Relaxed structures: Immm RbO(011) on I-42d CuGaS2(110)

6 cells of RbO(011) on 3 of CuGaS2(110), with [1-11] along [001]; the film is strained by +3.6% and −0.7% in the plane and −1.1% along its normal. The learned potential PET-MAD placed the film on the substrate, for up to three pairs of terminations. DFT then relaxed up to 6 Å on each side of the interface, with the rest of the substrate held and the rest of the film rigid, and the same atoms of each slab alone.

The interface (36 Cu, 36 Ga, 48 O, 48 Rb and 72 S atoms), relaxed in r2SCAN+rVV10:
240
Lattice="-8.5019 6.0972 0 -2.3081 -12.1945 0 0 0 53.76" pbc="T T F"
S -5.497 -9.858 7.013
S -7.562 -3.761 7.013
S -1.125 -3.761 7.013
S -9.794 -6.788 7.338
S -3.357 -6.788 7.338
S -5.421 -0.691 7.338
Cu -3.677 -8.958 7.867
Ga -7.882 -5.724 7.858
Ga -1.444 -5.724 7.858
Cu -5.742 -2.861 7.867
Ga -3.509 0.373 7.858
Cu -7.807 3.237 7.867
Cu -8.457 -3.227 9.035
Cu -2.019 -3.227 9.035
Cu -4.084 2.871 9.035
S -2.22 -9.912 9.246
S -6.55 -6.944 9.213
Ga -4.434 -6.103 9.21
S -4.284 -3.814 9.246
S -8.615 -0.847 9.213
S -2.178 -0.847 9.213
Ga -6.498 -0.005 9.21
Ga -0.061 -0.005 9.21
S -6.349 2.283 9.246
S -5.482 -9.907 11.079
Ga -3.322 -9.134 11.089
S -3.326 -6.848 11.097
Cu -7.602 -6.102 11.075
Cu -1.165 -6.102 11.075
S -7.547 -3.81 11.079
S -1.109 -3.81 11.079
Ga -5.386 -3.036 11.089
S -5.39 -0.751 11.097
Cu -3.23 -0.005 11.075
Ga -7.451 3.061 11.089
S -7.455 5.346 11.097
S -2.279 -9.909 12.967
S -6.528 -6.858 12.964
Cu -4.373 -6.097 12.966
S -4.343 -3.812 12.967
Ga -8.624 -3.049 12.966
Ga -2.186 -3.049 12.966
S -8.592 -0.761 12.964
S -2.155 -0.761 12.964
Cu -6.437 0 12.966
Cu 0 0 12.966
S -6.408 2.285 12.967
Ga -4.251 3.049 12.966
S -5.495 -9.907 14.843
Cu -3.34 -9.146 14.841
S -3.311 -6.861 14.839
Ga -7.591 -6.097 14.841
Ga -1.154 -6.097 14.841
S -7.56 -3.809 14.843
S -1.123 -3.809 14.843
Cu -5.405 -3.049 14.841
S -5.376 -0.764 14.839
Ga -3.219 0 14.841
Cu -7.47 3.049 14.841
S -7.44 5.334 14.839
S -2.277 -9.907 16.715
S -6.53 -6.861 16.719
Ga -4.373 -6.097 16.717
S -4.341 -3.809 16.715
Cu -8.624 -3.049 16.717
Cu -2.186 -3.049 16.717
S -8.594 -0.764 16.719
S -2.157 -0.764 16.719
Ga -6.437 0 16.717
Ga 0 0 16.717
S -6.406 2.288 16.715
Cu -4.251 3.049 16.717
Ga -3.34 -9.146 18.593
S -9.746 -6.858 18.595
S -3.309 -6.858 18.595
Cu -7.591 -6.097 18.593
Cu -1.154 -6.097 18.593
S -7.562 -3.812 18.591
S -1.125 -3.812 18.591
Ga -5.405 -3.049 18.593
S -5.374 -0.761 18.595
Cu -3.219 0 18.593
S -3.189 2.285 18.591
Ga -7.47 3.049 18.593
S -2.279 -9.909 20.47
S -6.528 -6.858 20.467
Cu -4.373 -6.097 20.469
S -4.343 -3.812 20.47
Ga -8.624 -3.049 20.469
Ga -2.186 -3.049 20.469
S -8.592 -0.761 20.467
S -2.155 -0.761 20.467
Cu -6.437 0 20.469
Cu 0 0 20.469
S -6.408 2.285 20.47
Ga -4.251 3.049 20.469
S -5.495 -9.907 22.346
Cu -3.34 -9.146 22.344
S -3.311 -6.861 22.343
Ga -7.591 -6.097 22.344
Ga -1.154 -6.097 22.344
S -7.56 -3.809 22.346
S -1.123 -3.809 22.346
Cu -5.405 -3.049 22.344
S -5.376 -0.764 22.343
Ga -3.219 0 22.344
Cu -7.47 3.049 22.344
S -7.44 5.334 22.343
S -2.298 -9.893 24.225
S -6.513 -6.866 24.235
Ga -10.79 -6.079 24.215
Ga -4.36 -6.078 24.209
S -4.354 -3.797 24.212
S -8.572 -0.767 24.218
S -2.136 -0.757 24.232
Ga -6.423 0.029 24.205
S -6.416 2.31 24.221
Cu -8.632 -3.067 24.256
Cu -2.186 -3.062 24.274
Cu -4.246 3.03 24.264
Ga -3.398 -9.172 26.122
S -9.719 -6.874 26.086
S -3.27 -6.876 26.066
S -7.566 -3.948 26.09
S -1.128 -3.942 26.12
Ga -5.47 -3.077 26.104
S -5.34 -0.769 26.06
S -3.198 2.153 26.119
Ga -7.54 3.017 26.112
Cu -7.451 -6.324 26.298
Cu -9.503 -0.219 26.272
Cu -3.05 -0.225 26.32
Ga -2.585 -2.525 27.187
Ga -8.946 -2.584 27.258
Ga -6.89 -8.746 27.356
Cu -6.771 0.233 27.428
Cu -4.679 -5.881 27.465
Cu -0.324 0.189 27.52
S -2.28 -9.829 27.995
S -4.383 -3.72 27.986
S -6.46 2.382 28.026
S -6.479 -6.818 28.309
S -8.558 -0.682 28.305
S -2.118 -0.705 28.394
Rb -4.621 -10.113 30.837
Rb -8.93 -7.023 30.81
Rb -1.693 -3.038 30.921
Rb -5.929 -0.024 30.87
Rb -5.314 -5.054 31.012
Rb -9.597 -2.047 31.062
O -5.012 2.538 31.507
O -3.779 -7.558 31.648
O -8.034 -4.487 31.633
O -4.372 -2.509 31.638
O -0.781 -0.456 31.589
O -8.628 0.54 31.628
O -4.516 1.687 32.619
O -3.304 -8.45 32.735
O -7.538 -5.4 32.692
O -3.868 -3.363 32.74
O -0.267 -1.348 32.65
O -8.116 -0.306 32.721
Rb -6.036 -7.866 33.165
Rb -2.379 -5.798 33.22
Rb -10.255 -4.807 33.215
Rb -6.617 -2.748 33.215
Rb -3.01 -0.71 33.178
Rb -7.225 2.337 33.152
Rb -3.219 -8.518 35.515
Rb -7.46 -5.471 35.506
Rb -3.853 -3.435 35.522
Rb -8.106 -0.384 35.517
Rb -4.505 1.645 35.492
Rb -8.758 4.686 35.501
O -5.934 -7.96 36.004
O -2.33 -5.928 36.004
O -10.185 -4.911 36.004
O -6.581 -2.879 36.004
O -2.978 -0.847 36.004
O -7.229 2.202 36.004
O -5.443 -8.765 37.191
O -1.839 -6.732 37.191
O -9.693 -5.716 37.191
O -6.09 -3.684 37.191
O -2.487 -1.651 37.191
O -6.738 1.397 37.191
Rb -4.569 -6.179 37.688
Rb -0.965 -4.147 37.688
Rb -8.819 -3.13 37.688
Rb -5.216 -1.098 37.688
Rb -1.613 0.934 37.688
Rb -5.864 3.983 37.688
Rb -5.401 -8.85 40.002
Rb -1.798 -6.817 40.002
Rb -9.652 -5.801 40.002
Rb -6.049 -3.769 40.002
Rb -2.445 -1.736 40.002
Rb -6.696 1.312 40.002
O -4.535 -6.276 40.496
O -0.931 -4.243 40.496
O -8.786 -3.227 40.496
O -5.182 -1.195 40.496
O -1.579 0.838 40.496
O -5.83 3.886 40.496
O -4.043 -7.08 41.684
O -8.294 -4.032 41.684
O -4.691 -1.999 41.684
O -1.088 0.033 41.684
O -8.942 1.049 41.684
O -5.339 3.082 41.684
Rb -2.522 -9.576 42.181
Rb -6.773 -6.527 42.181
Rb -3.169 -4.495 42.181
Rb -7.42 -1.446 42.181
Rb -3.817 0.586 42.181
Rb -8.068 3.635 42.181
Rb -4.016 -7.163 44.499
Rb -8.267 -4.114 44.499
Rb -4.664 -2.082 44.499
Rb -1.06 -0.05 44.499
Rb -8.915 0.967 44.499
Rb -5.311 2.999 44.499
O -2.478 -9.634 45.001
O -6.729 -6.585 45.001
O -3.126 -4.553 45.001
O -7.377 -1.504 45.001
O -3.773 0.528 45.001
O -8.024 3.577 45.001
O -2.006 -10.487 46.165
O -6.257 -7.438 46.165
O -2.654 -5.406 46.165
O -6.905 -2.357 46.165
O -3.301 -0.325 46.165
O -7.553 2.724 46.165
Rb -4.696 -9.957 46.684
Rb -8.947 -6.908 46.684
Rb -5.344 -4.876 46.684
Rb -1.74 -2.844 46.684
Rb -9.595 -1.827 46.684
Rb -5.991 0.205 46.684

The strained slab of Immm RbO(011) alone (48 O and 48 Rb atoms), relaxed in r2SCAN+rVV10:
96
Lattice="-8.5019 6.0972 0 -2.3081 -12.1945 0 0 0 28.8" pbc="T T F"
Rb -4.643 -10.099 6.575
Rb -8.891 -7.048 6.574
Rb -5.287 -5.017 6.574
Rb -1.684 -2.984 6.574
Rb -9.541 -1.968 6.575
Rb -5.939 0.065 6.574
O -3.738 -7.531 7.105
O -7.986 -4.48 7.105
O -4.383 -2.448 7.105
O -0.781 -0.415 7.106
O -8.638 0.6 7.106
O -5.034 2.632 7.105
O -3.237 -8.403 8.234
O -7.485 -5.353 8.234
O -3.882 -3.321 8.234
O -0.279 -1.288 8.233
O -8.136 -0.272 8.234
O -4.533 1.759 8.234
Rb -5.966 -7.808 8.762
Rb -2.364 -5.776 8.763
Rb -10.214 -4.758 8.762
Rb -6.611 -2.726 8.762
Rb -3.01 -0.694 8.762
Rb -7.263 2.355 8.763
Rb -3.2 -8.472 11.069
Rb -7.45 -5.423 11.069
Rb -3.847 -3.391 11.07
Rb -8.098 -0.342 11.069
Rb -4.495 1.691 11.069
Rb -8.746 4.739 11.069
O -5.92 -7.912 11.558
O -2.317 -5.88 11.558
O -10.171 -4.863 11.558
O -6.568 -2.831 11.558
O -2.964 -0.798 11.558
O -7.215 2.25 11.558
O -5.429 -8.717 12.746
O -1.825 -6.684 12.746
O -9.68 -5.668 12.746
O -6.076 -3.635 12.746
O -2.473 -1.603 12.746
O -6.724 1.446 12.746
Rb -4.555 -6.131 13.243
Rb -0.951 -4.098 13.243
Rb -8.806 -3.082 13.243
Rb -5.202 -1.05 13.243
Rb -1.599 0.983 13.243
Rb -5.85 4.031 13.243
Rb -5.387 -8.802 15.556
Rb -1.784 -6.769 15.556
Rb -9.638 -5.753 15.556
Rb -6.035 -3.72 15.556
Rb -2.432 -1.688 15.556
Rb -6.683 1.361 15.556
O -4.521 -6.227 16.051
O -0.918 -4.195 16.051
O -8.772 -3.179 16.051
O -5.168 -1.146 16.051
O -1.565 0.886 16.051
O -5.816 3.935 16.051
O -4.03 -7.032 17.238
O -8.281 -3.983 17.238
O -4.677 -1.951 17.238
O -1.074 0.081 17.238
O -8.928 1.098 17.238
O -5.325 3.13 17.238
Rb -2.508 -9.527 17.735
Rb -6.759 -6.479 17.735
Rb -3.156 -4.446 17.735
Rb -7.407 -1.398 17.735
Rb -3.803 0.635 17.735
Rb -8.054 3.683 17.735
Rb -4.002 -7.115 20.054
Rb -8.253 -4.066 20.054
Rb -4.65 -2.034 20.054
Rb -1.047 -0.001 20.054
Rb -8.901 1.015 20.054
Rb -5.298 3.047 20.054
O -2.465 -9.586 20.556
O -6.716 -6.537 20.556
O -3.112 -4.505 20.556
O -7.363 -1.456 20.556
O -3.76 0.576 20.556
O -8.011 3.625 20.556
O -1.993 -10.438 21.72
O -6.244 -7.39 21.72
O -2.64 -5.357 21.72
O -6.891 -2.309 21.72
O -3.288 -0.276 21.72
O -7.539 2.772 21.72
Rb -4.682 -9.909 22.239
Rb -8.933 -6.86 22.239
Rb -5.33 -4.828 22.239
Rb -1.727 -2.795 22.239
Rb -9.581 -1.779 22.239
Rb -5.978 0.253 22.239
